Relaxed structures from a DFT study of CH adsorbed on Ir(111) precovered with 7.8 CH per nm²

They can include metastable forms and reference structures, such as a clean host or a free molecule. Learned potentials proposed many of the starting structures, and made any amorphous part.

A slab (C9H9Ir96), relaxed in rev-vdW-DF2 with the first 64 atoms held:
114
Lattice="10.9144 0 0 -5.4572 9.4522 0 0 0 27.5" pbc="T T F"
Ir 1.364 0.788 6
Ir 4.093 0.788 6
Ir 6.822 0.788 6
Ir 9.55 0.788 6
Ir 0 3.151 6
Ir 2.729 3.151 6
Ir 5.457 3.151 6
Ir 8.186 3.151 6
Ir -1.364 5.514 6
Ir 1.364 5.514 6
Ir 4.093 5.514 6
Ir 6.822 5.514 6
Ir -2.729 7.877 6
Ir 0 7.877 6
Ir 2.729 7.877 6
Ir 5.457 7.877 6
Ir 0 0 8.228
Ir 2.729 0 8.228
Ir 5.457 0 8.228
Ir 8.186 0 8.228
Ir -1.364 2.363 8.228
Ir 1.364 2.363 8.228
Ir 4.093 2.363 8.228
Ir 6.822 2.363 8.228
Ir -2.729 4.726 8.228
Ir 0 4.726 8.228
Ir 2.729 4.726 8.228
Ir 5.457 4.726 8.228
Ir -4.093 7.089 8.228
Ir -1.364 7.089 8.228
Ir 1.364 7.089 8.228
Ir 4.093 7.089 8.228
Ir 0 1.575 10.456
Ir 2.729 1.575 10.456
Ir 5.457 1.575 10.456
Ir 8.186 1.575 10.456
Ir -1.364 3.938 10.456
Ir 1.364 3.938 10.456
Ir 4.093 3.938 10.456
Ir 6.822 3.938 10.456
Ir -2.729 6.301 10.456
Ir 0 6.301 10.456
Ir 2.729 6.301 10.456
Ir 5.457 6.301 10.456
Ir -4.093 8.665 10.456
Ir -1.364 8.665 10.456
Ir 1.364 8.665 10.456
Ir 4.093 8.665 10.456
Ir 1.364 0.788 12.684
Ir 4.093 0.788 12.684
Ir 6.822 0.788 12.684
Ir 9.55 0.788 12.684
Ir 0 3.151 12.684
Ir 2.729 3.151 12.684
Ir 5.457 3.151 12.684
Ir 8.186 3.151 12.684
Ir -1.364 5.514 12.684
Ir 1.364 5.514 12.684
Ir 4.093 5.514 12.684
Ir 6.822 5.514 12.684
Ir -2.729 7.877 12.684
Ir 0 7.877 12.684
Ir 2.729 7.877 12.684
Ir 5.457 7.877 12.684
Ir 2.73 0 14.881
Ir -1.36 2.356 14.868
Ir 1.366 2.355 14.902
Ir 4.089 2.359 14.868
Ir 6.824 2.381 14.945
Ir -2.727 4.726 14.878
Ir -0.008 4.716 14.924
Ir 2.737 4.718 14.931
Ir 5.459 4.728 14.871
Ir -1.368 7.09 14.864
Ir 1.369 7.083 14.898
Ir 4.101 7.082 14.873
Ir -5.447 9.446 14.877
Ir 0.011 9.447 14.904
Ir 2.746 9.448 14.919
Ir 6.817 7.075 14.954
Ir 2.75 1.559 17.128
Ir -1.376 8.631 17.126
Ir -4.047 8.682 17.131
Ir 1.382 8.722 17.145
Ir 0.048 1.593 17.228
Ir -1.357 3.899 17.214
Ir 4.102 3.884 17.233
Ir 1.366 3.966 17.168
Ir 6.833 3.975 17.2
Ir -2.701 6.322 17.246
Ir 0.045 6.307 17.247
Ir 2.694 6.294 17.239
Ir 5.439 6.288 17.232
Ir 4.114 8.636 17.219
Ir 5.477 1.526 17.258
Ir 8.168 1.546 17.266
C -5.357 9.422 18.436
C 6.822 0.714 18.538
C -1.346 2.34 18.494
C 4.035 2.272 18.478
C -2.705 4.725 18.473
C 5.451 4.703 18.48
C 1.367 5.454 18.524
C 4.042 7.089 18.494
C -1.31 7.177 18.481
H -5.35 9.379 19.533
H 6.819 0.663 19.633
H -1.346 2.345 19.591
H 4.005 2.272 19.575
H -2.706 4.699 19.57
H 5.469 4.697 19.578
H 1.37 5.425 19.62
H 4.076 7.077 19.592
H -1.315 7.205 19.578

A slab (C9H9Ir96), relaxed in rev-vdW-DF2 with the first 64 atoms held:
114
Lattice="10.9144 0 0 -5.4572 9.4522 0 0 0 27.5" pbc="T T F"
Ir 1.364 0.788 6
Ir 4.093 0.788 6
Ir 6.822 0.788 6
Ir 9.55 0.788 6
Ir 0 3.151 6
Ir 2.729 3.151 6
Ir 5.457 3.151 6
Ir 8.186 3.151 6
Ir -1.364 5.514 6
Ir 1.364 5.514 6
Ir 4.093 5.514 6
Ir 6.822 5.514 6
Ir -2.729 7.877 6
Ir 0 7.877 6
Ir 2.729 7.877 6
Ir 5.457 7.877 6
Ir 0 0 8.228
Ir 2.729 0 8.228
Ir 5.457 0 8.228
Ir 8.186 0 8.228
Ir -1.364 2.363 8.228
Ir 1.364 2.363 8.228
Ir 4.093 2.363 8.228
Ir 6.822 2.363 8.228
Ir -2.729 4.726 8.228
Ir 0 4.726 8.228
Ir 2.729 4.726 8.228
Ir 5.457 4.726 8.228
Ir -4.093 7.089 8.228
Ir -1.364 7.089 8.228
Ir 1.364 7.089 8.228
Ir 4.093 7.089 8.228
Ir 0 1.575 10.456
Ir 2.729 1.575 10.456
Ir 5.457 1.575 10.456
Ir 8.186 1.575 10.456
Ir -1.364 3.938 10.456
Ir 1.364 3.938 10.456
Ir 4.093 3.938 10.456
Ir 6.822 3.938 10.456
Ir -2.729 6.301 10.456
Ir 0 6.301 10.456
Ir 2.729 6.301 10.456
Ir 5.457 6.301 10.456
Ir -4.093 8.665 10.456
Ir -1.364 8.665 10.456
Ir 1.364 8.665 10.456
Ir 4.093 8.665 10.456
Ir 1.364 0.788 12.684
Ir 4.093 0.788 12.684
Ir 6.822 0.788 12.684
Ir 9.55 0.788 12.684
Ir 0 3.151 12.684
Ir 2.729 3.151 12.684
Ir 5.457 3.151 12.684
Ir 8.186 3.151 12.684
Ir -1.364 5.514 12.684
Ir 1.364 5.514 12.684
Ir 4.093 5.514 12.684
Ir 6.822 5.514 12.684
Ir -2.729 7.877 12.684
Ir 0 7.877 12.684
Ir 2.729 7.877 12.684
Ir 5.457 7.877 12.684
Ir 8.183 0.02 14.917
Ir -1.365 2.365 14.87
Ir 1.358 2.366 14.924
Ir 4.11 2.354 14.904
Ir 6.829 2.364 14.882
Ir -2.708 4.714 14.949
Ir -0.002 4.725 14.87
Ir 2.743 4.721 14.896
Ir 5.467 4.728 14.902
Ir -1.361 7.083 14.882
Ir 1.346 7.082 14.917
Ir 4.081 7.096 14.869
Ir 6.825 7.08 14.902
Ir -5.446 9.442 14.897
Ir -2.712 9.442 14.904
Ir 0.011 9.446 14.876
Ir 4.048 3.884 17.124
Ir 2.751 6.323 17.145
Ir 1.392 8.648 17.135
Ir 4.086 8.633 17.144
Ir -4.069 8.73 17.124
Ir -0.01 1.505 17.25
Ir 5.462 1.579 17.212
Ir 8.202 1.571 17.229
Ir -1.3 3.901 17.236
Ir 6.802 3.98 17.226
Ir -2.775 6.298 17.225
Ir 0.013 6.29 17.229
Ir 5.465 6.297 17.241
Ir -1.365 8.658 17.212
Ir 2.705 1.589 17.316
Ir 1.421 3.982 17.25
C 0.059 9.418 18.425
C 1.334 0.696 18.53
C 9.572 2.314 18.507
C 6.798 2.405 18.472
C 2.793 3.223 18.531
C 0.053 4.731 18.507
C 6.804 5.523 18.542
C -1.414 7.089 18.471
C 4.047 7.115 18.456
H 0.122 9.382 19.521
H 1.315 0.655 19.626
H -1.353 2.342 19.604
H 6.826 2.381 19.569
H 2.82 3.259 19.627
H 0.023 4.726 19.604
H 6.809 5.521 19.638
H -1.379 7.076 19.568
H 3.991 7.148 19.552

A slab (C9H9Ir96), relaxed in rev-vdW-DF2 with the first 64 atoms held:
114
Lattice="10.9144 0 0 -5.4572 9.4522 0 0 0 27.5" pbc="T T F"
Ir 1.364 0.788 6
Ir 4.093 0.788 6
Ir 6.822 0.788 6
Ir 9.55 0.788 6
Ir 0 3.151 6
Ir 2.729 3.151 6
Ir 5.457 3.151 6
Ir 8.186 3.151 6
Ir -1.364 5.514 6
Ir 1.364 5.514 6
Ir 4.093 5.514 6
Ir 6.822 5.514 6
Ir -2.729 7.877 6
Ir 0 7.877 6
Ir 2.729 7.877 6
Ir 5.457 7.877 6
Ir 0 0 8.228
Ir 2.729 0 8.228
Ir 5.457 0 8.228
Ir 8.186 0 8.228
Ir -1.364 2.363 8.228
Ir 1.364 2.363 8.228
Ir 4.093 2.363 8.228
Ir 6.822 2.363 8.228
Ir -2.729 4.726 8.228
Ir 0 4.726 8.228
Ir 2.729 4.726 8.228
Ir 5.457 4.726 8.228
Ir -4.093 7.089 8.228
Ir -1.364 7.089 8.228
Ir 1.364 7.089 8.228
Ir 4.093 7.089 8.228
Ir 0 1.575 10.456
Ir 2.729 1.575 10.456
Ir 5.457 1.575 10.456
Ir 8.186 1.575 10.456
Ir -1.364 3.938 10.456
Ir 1.364 3.938 10.456
Ir 4.093 3.938 10.456
Ir 6.822 3.938 10.456
Ir -2.729 6.301 10.456
Ir 0 6.301 10.456
Ir 2.729 6.301 10.456
Ir 5.457 6.301 10.456
Ir -4.093 8.665 10.456
Ir -1.364 8.665 10.456
Ir 1.364 8.665 10.456
Ir 4.093 8.665 10.456
Ir 1.364 0.788 12.684
Ir 4.093 0.788 12.684
Ir 6.822 0.788 12.684
Ir 9.55 0.788 12.684
Ir 0 3.151 12.684
Ir 2.729 3.151 12.684
Ir 5.457 3.151 12.684
Ir 8.186 3.151 12.684
Ir -1.364 5.514 12.684
Ir 1.364 5.514 12.684
Ir 4.093 5.514 12.684
Ir 6.822 5.514 12.684
Ir -2.729 7.877 12.684
Ir 0 7.877 12.684
Ir 2.729 7.877 12.684
Ir 5.457 7.877 12.684
Ir 0.001 0.003 14.879
Ir 2.729 0 14.883
Ir 1.374 2.34 14.93
Ir -1.357 2.362 14.864
Ir 4.092 2.356 14.875
Ir 6.818 2.366 14.919
Ir -2.722 4.728 14.87
Ir 0.013 4.716 14.915
Ir 2.744 4.715 14.926
Ir 5.467 4.722 14.866
Ir -1.376 7.083 14.87
Ir 1.368 7.087 14.905
Ir 4.101 7.08 14.87
Ir -0.003 9.443 14.918
Ir 2.742 9.444 14.925
Ir -4.096 7.102 14.951
Ir -1.398 3.902 17.128
Ir 6.856 4.001 17.126
Ir -2.681 6.258 17.138
Ir 0.002 1.613 17.233
Ir 2.742 1.594 17.226
Ir 4.125 3.91 17.236
Ir 1.377 3.964 17.165
Ir 0.034 6.275 17.241
Ir 2.692 6.29 17.237
Ir 5.469 6.301 17.234
Ir -1.345 8.614 17.225
Ir 4.09 8.633 17.207
Ir -4.091 8.67 17.198
Ir 1.376 8.73 17.155
Ir 5.489 1.545 17.266
Ir 8.155 1.576 17.263
C 10.904 0.008 18.455
C 6.832 0.734 18.544
C -1.391 2.448 18.483
C 4.112 2.356 18.506
C 5.556 4.704 18.458
C 1.366 5.444 18.525
C -1.378 7.002 18.475
C 4.047 7.076 18.489
C -2.716 9.435 18.456
H 6.833 0.69 19.64
H 4.117 2.347 19.604
H -1.377 2.471 19.58
H 5.571 4.659 19.555
H 1.367 5.424 19.621
H -1.444 7.008 19.571
H 4.079 7.072 19.586
H -2.723 9.43 19.554
H 5.453 9.444 19.553

A slab (C9H9Ir96), relaxed in rev-vdW-DF2 with the first 64 atoms held:
114
Lattice="10.9144 0 0 -5.4572 9.4522 0 0 0 27.5" pbc="T T F"
Ir 1.364 0.788 6
Ir 4.093 0.788 6
Ir 6.822 0.788 6
Ir 9.55 0.788 6
Ir 0 3.151 6
Ir 2.729 3.151 6
Ir 5.457 3.151 6
Ir 8.186 3.151 6
Ir -1.364 5.514 6
Ir 1.364 5.514 6
Ir 4.093 5.514 6
Ir 6.822 5.514 6
Ir -2.729 7.877 6
Ir 0 7.877 6
Ir 2.729 7.877 6
Ir 5.457 7.877 6
Ir 0 0 8.228
Ir 2.729 0 8.228
Ir 5.457 0 8.228
Ir 8.186 0 8.228
Ir -1.364 2.363 8.228
Ir 1.364 2.363 8.228
Ir 4.093 2.363 8.228
Ir 6.822 2.363 8.228
Ir -2.729 4.726 8.228
Ir 0 4.726 8.228
Ir 2.729 4.726 8.228
Ir 5.457 4.726 8.228
Ir -4.093 7.089 8.228
Ir -1.364 7.089 8.228
Ir 1.364 7.089 8.228
Ir 4.093 7.089 8.228
Ir 0 1.575 10.456
Ir 2.729 1.575 10.456
Ir 5.457 1.575 10.456
Ir 8.186 1.575 10.456
Ir -1.364 3.938 10.456
Ir 1.364 3.938 10.456
Ir 4.093 3.938 10.456
Ir 6.822 3.938 10.456
Ir -2.729 6.301 10.456
Ir 0 6.301 10.456
Ir 2.729 6.301 10.456
Ir 5.457 6.301 10.456
Ir -4.093 8.665 10.456
Ir -1.364 8.665 10.456
Ir 1.364 8.665 10.456
Ir 4.093 8.665 10.456
Ir 1.364 0.788 12.684
Ir 4.093 0.788 12.684
Ir 6.822 0.788 12.684
Ir 9.55 0.788 12.684
Ir 0 3.151 12.684
Ir 2.729 3.151 12.684
Ir 5.457 3.151 12.684
Ir 8.186 3.151 12.684
Ir -1.364 5.514 12.684
Ir 1.364 5.514 12.684
Ir 4.093 5.514 12.684
Ir 6.822 5.514 12.684
Ir -2.729 7.877 12.684
Ir 0 7.877 12.684
Ir 2.729 7.877 12.684
Ir 5.457 7.877 12.684
Ir 1.376 2.349 14.879
Ir -1.347 2.36 14.907
Ir 4.091 2.37 14.859
Ir 6.824 2.366 14.914
Ir -2.72 4.739 14.917
Ir 0.006 4.722 14.904
Ir 2.741 4.723 14.924
Ir 5.45 4.733 14.886
Ir -1.367 7.098 14.875
Ir 1.368 7.077 14.898
Ir 4.105 7.089 14.895
Ir 6.816 7.082 14.9
Ir -2.746 9.442 14.915
Ir 0.01 9.445 14.884
Ir 2.748 9.443 14.904
Ir 5.457 9.447 14.882
Ir 2.802 1.575 17.148
Ir -1.412 3.88 17.134
Ir 4.16 3.869 17.118
Ir 1.389 8.729 17.122
Ir 5.415 1.51 17.193
Ir 0.023 1.593 17.219
Ir 6.859 3.924 17.249
Ir 1.382 3.958 17.215
Ir -2.673 6.302 17.218
Ir 0.033 6.281 17.226
Ir 2.684 6.302 17.215
Ir -4.065 8.671 17.232
Ir -1.345 8.667 17.155
Ir 4.082 8.673 17.221
Ir 8.166 1.577 17.324
Ir 5.452 6.259 17.322
C 1.466 2.369 18.44
C -0.006 0.031 18.468
C 6.724 0.721 18.497
C 8.244 3.203 18.538
C 5.419 4.559 18.495
C 1.37 5.496 18.532
C -4.018 7.098 18.49
C 3.986 7.113 18.496
C -1.292 7.15 18.463
H 1.503 2.312 19.535
H 0.017 0.002 19.564
H 6.674 0.69 19.593
H 8.263 3.242 19.634
H 5.383 4.539 19.592
H 1.372 5.498 19.628
H -3.991 7.12 19.587
H 3.992 7.122 19.593
H -1.331 7.203 19.559

A slab (C9H9Ir96), relaxed in rev-vdW-DF2 with the first 64 atoms held:
114
Lattice="10.9144 0 0 -5.4572 9.4522 0 0 0 27.5" pbc="T T F"
Ir 1.364 0.788 6
Ir 4.093 0.788 6
Ir 6.822 0.788 6
Ir 9.55 0.788 6
Ir 0 3.151 6
Ir 2.729 3.151 6
Ir 5.457 3.151 6
Ir 8.186 3.151 6
Ir -1.364 5.514 6
Ir 1.364 5.514 6
Ir 4.093 5.514 6
Ir 6.822 5.514 6
Ir -2.729 7.877 6
Ir 0 7.877 6
Ir 2.729 7.877 6
Ir 5.457 7.877 6
Ir 0 0 8.228
Ir 2.729 0 8.228
Ir 5.457 0 8.228
Ir 8.186 0 8.228
Ir -1.364 2.363 8.228
Ir 1.364 2.363 8.228
Ir 4.093 2.363 8.228
Ir 6.822 2.363 8.228
Ir -2.729 4.726 8.228
Ir 0 4.726 8.228
Ir 2.729 4.726 8.228
Ir 5.457 4.726 8.228
Ir -4.093 7.089 8.228
Ir -1.364 7.089 8.228
Ir 1.364 7.089 8.228
Ir 4.093 7.089 8.228
Ir 0 1.575 10.456
Ir 2.729 1.575 10.456
Ir 5.457 1.575 10.456
Ir 8.186 1.575 10.456
Ir -1.364 3.938 10.456
Ir 1.364 3.938 10.456
Ir 4.093 3.938 10.456
Ir 6.822 3.938 10.456
Ir -2.729 6.301 10.456
Ir 0 6.301 10.456
Ir 2.729 6.301 10.456
Ir 5.457 6.301 10.456
Ir -4.093 8.665 10.456
Ir -1.364 8.665 10.456
Ir 1.364 8.665 10.456
Ir 4.093 8.665 10.456
Ir 1.364 0.788 12.684
Ir 4.093 0.788 12.684
Ir 6.822 0.788 12.684
Ir 9.55 0.788 12.684
Ir 0 3.151 12.684
Ir 2.729 3.151 12.684
Ir 5.457 3.151 12.684
Ir 8.186 3.151 12.684
Ir -1.364 5.514 12.684
Ir 1.364 5.514 12.684
Ir 4.093 5.514 12.684
Ir 6.822 5.514 12.684
Ir -2.729 7.877 12.684
Ir 0 7.877 12.684
Ir 2.729 7.877 12.684
Ir 5.457 7.877 12.684
Ir 0.01 0.001 14.892
Ir 2.724 0.018 14.915
Ir -1.356 2.366 14.883
Ir 1.366 2.361 14.891
Ir 4.089 2.361 14.873
Ir 6.815 2.365 14.923
Ir -2.719 4.729 14.869
Ir 0.002 4.718 14.922
Ir 2.748 4.715 14.94
Ir 5.469 4.72 14.865
Ir -1.373 7.096 14.869
Ir 1.367 7.078 14.901
Ir 4.097 7.08 14.874
Ir 6.809 7.089 14.927
Ir 0.013 9.444 14.899
Ir 2.747 9.443 14.918
Ir -1.419 3.904 17.126
Ir 6.857 3.998 17.128
Ir -4.062 8.649 17.14
Ir -1.377 8.621 17.146
Ir 1.376 8.711 17.148
Ir 5.474 1.51 17.248
Ir 2.761 1.552 17.226
Ir 4.152 3.892 17.246
Ir 1.377 3.981 17.236
Ir -2.697 6.277 17.154
Ir 0.016 6.293 17.246
Ir 2.688 6.29 17.23
Ir 5.471 6.288 17.245
Ir 4.094 8.616 17.213
Ir -0.006 1.579 17.302
Ir 8.14 1.566 17.254
C 6.818 0.709 18.535
C 4.134 2.301 18.507
C 1.416 2.415 18.487
C 9.451 2.454 18.491
C 5.565 4.692 18.473
C 1.351 5.521 18.55
C -1.409 7.103 18.459
C 4.046 7.059 18.491
C -5.397 9.349 18.45
H 5.547 9.291 19.547
H 6.812 0.669 19.631
H 4.122 2.322 19.605
H 1.448 2.409 19.584
H 9.469 2.495 19.587
H 5.586 4.651 19.57
H 1.361 5.524 19.646
H -1.464 7.134 19.555
H 4.072 7.053 19.588

A slab (C8H8Ir96), relaxed in rev-vdW-DF2 with the first 64 atoms held:
112
Lattice="10.9144 0 0 -5.4572 9.4522 0 0 0 27.5" pbc="T T F"
Ir 1.364 0.788 6
Ir 4.093 0.788 6
Ir 6.822 0.788 6
Ir 9.55 0.788 6
Ir 0 3.151 6
Ir 2.729 3.151 6
Ir 5.457 3.151 6
Ir 8.186 3.151 6
Ir -1.364 5.514 6
Ir 1.364 5.514 6
Ir 4.093 5.514 6
Ir 6.822 5.514 6
Ir -2.729 7.877 6
Ir 0 7.877 6
Ir 2.729 7.877 6
Ir 5.457 7.877 6
Ir 0 0 8.228
Ir 2.729 0 8.228
Ir 5.457 0 8.228
Ir 8.186 0 8.228
Ir -1.364 2.363 8.228
Ir 1.364 2.363 8.228
Ir 4.093 2.363 8.228
Ir 6.822 2.363 8.228
Ir -2.729 4.726 8.228
Ir 0 4.726 8.228
Ir 2.729 4.726 8.228
Ir 5.457 4.726 8.228
Ir -4.093 7.089 8.228
Ir -1.364 7.089 8.228
Ir 1.364 7.089 8.228
Ir 4.093 7.089 8.228
Ir 0 1.575 10.456
Ir 2.729 1.575 10.456
Ir 5.457 1.575 10.456
Ir 8.186 1.575 10.456
Ir -1.364 3.938 10.456
Ir 1.364 3.938 10.456
Ir 4.093 3.938 10.456
Ir 6.822 3.938 10.456
Ir -2.729 6.301 10.456
Ir 0 6.301 10.456
Ir 2.729 6.301 10.456
Ir 5.457 6.301 10.456
Ir -4.093 8.665 10.456
Ir -1.364 8.665 10.456
Ir 1.364 8.665 10.456
Ir 4.093 8.665 10.456
Ir 1.364 0.788 12.684
Ir 4.093 0.788 12.684
Ir 6.822 0.788 12.684
Ir 9.55 0.788 12.684
Ir 0 3.151 12.684
Ir 2.729 3.151 12.684
Ir 5.457 3.151 12.684
Ir 8.186 3.151 12.684
Ir -1.364 5.514 12.684
Ir 1.364 5.514 12.684
Ir 4.093 5.514 12.684
Ir 6.822 5.514 12.684
Ir -2.729 7.877 12.684
Ir 0 7.877 12.684
Ir 2.729 7.877 12.684
Ir 5.457 7.877 12.684
Ir 8.176 0.005 14.9
Ir -1.364 2.37 14.858
Ir 1.366 2.366 14.924
Ir 4.113 2.357 14.904
Ir 6.832 2.355 14.885
Ir -2.717 4.726 14.931
Ir -0.01 4.726 14.872
Ir 2.743 4.723 14.902
Ir 5.464 4.726 14.908
Ir -1.358 7.086 14.887
Ir 1.349 7.076 14.918
Ir 4.083 7.091 14.874
Ir 6.824 7.08 14.898
Ir -5.443 9.443 14.892
Ir -2.709 9.443 14.911
Ir 0.01 9.446 14.884
Ir -1.285 3.884 17.128
Ir 4.05 3.883 17.13
Ir 2.758 6.324 17.137
Ir 1.395 8.644 17.134
Ir -4.068 8.729 17.128
Ir -0.041 1.514 17.193
Ir 5.486 1.589 17.231
Ir 8.264 1.591 17.156
Ir 6.836 3.971 17.22
Ir -2.771 6.308 17.221
Ir 5.471 6.296 17.237
Ir -1.357 8.665 17.225
Ir 4.079 8.677 17.174
Ir 2.705 1.587 17.322
Ir 1.407 3.967 17.254
Ir 0.015 6.28 17.255
C 6.923 2.378 18.444
C 4.051 7.124 18.447
C 0.079 9.424 18.431
C 1.269 0.727 18.496
C 2.787 3.22 18.534
C -0.024 4.651 18.484
C 6.815 5.516 18.535
C -1.411 7.086 18.48
H 6.965 2.325 19.54
H 3.995 7.152 19.543
H 0.154 9.376 19.525
H 1.217 0.697 19.591
H 2.811 3.26 19.629
H -0.098 4.641 19.579
H 6.823 5.513 19.631
H -1.391 7.074 19.577
